Relaxed structures from a DFT study of the gas-phase reaction MoOCl4 + SiF(OH)(OSiH3)2 → Mo(OSiF(OSiH3)2)(OH)Cl4; second reactant: a molecular model of a silanol beside a fluoride, surface modeled: silica

They can include metastable forms and fragments. Learned potentials proposed many of the starting structures.

A free molecule (4 Cl, 1 F, 7 H, 1 Mo, 4 O and 3 Si atoms, singlet), relaxed in ωB97X-D3(BJ):
20
pbc="F F F"
Mo -0.884 -1.756 -1.023
Cl -1.048 -2.859 0.957
Cl 0.249 -3.593 -1.774
Cl -0.779 -0.754 -3.15
Cl 1.242 -0.83 -0.808
O -2.488 -2.294 -1.691
H -2.777 -2.212 -2.613
O -1.435 -0.268 -0.163
Si -0.954 0.943 0.883
F -2.308 1.507 1.465
O -0.108 0.303 2.07
Si 1.389 -0.191 2.566
H 2.427 0.62 1.887
H 1.452 0.032 4.03
H 1.565 -1.628 2.262
O -0.225 2.087 0.054
Si 0.927 2.597 -1.015
H 2.27 2.236 -0.505
H 0.801 4.072 -1.093
H 0.684 1.989 -2.34
